Relaxed surfaces of BaZrN2 (P4/nmm)

Miller indices refer to the conventional cell with roughly a = 4.2 Å, c = 8.4 Å. A slab's termination, or an adsorbate's site, needn't be the most stable one. Unless it was free, the lattice is the bulk crystal's, which may come from another functional.

A (001) slab (4 Ba, 8 N and 4 Zr atoms), relaxed in r2SCAN:
16
Lattice="4.17 0 0 0 4.17 0 0 0 30.0542" pbc="T T F"
Ba 1.042 1.042 7.849
N 3.127 3.127 8.113
Zr 3.127 3.127 10.089
N 3.127 1.042 10.828
N 1.042 3.127 10.828
Zr 1.042 1.042 11.564
N 1.042 1.042 13.554
Ba 3.127 3.127 13.748
Ba 1.042 1.042 16.307
N 3.127 3.127 16.5
Zr 3.127 3.127 18.49
N 3.127 1.042 19.226
N 1.042 3.127 19.226
Zr 1.042 1.042 19.966
N 1.042 1.042 21.941
Ba 3.127 3.127 22.205
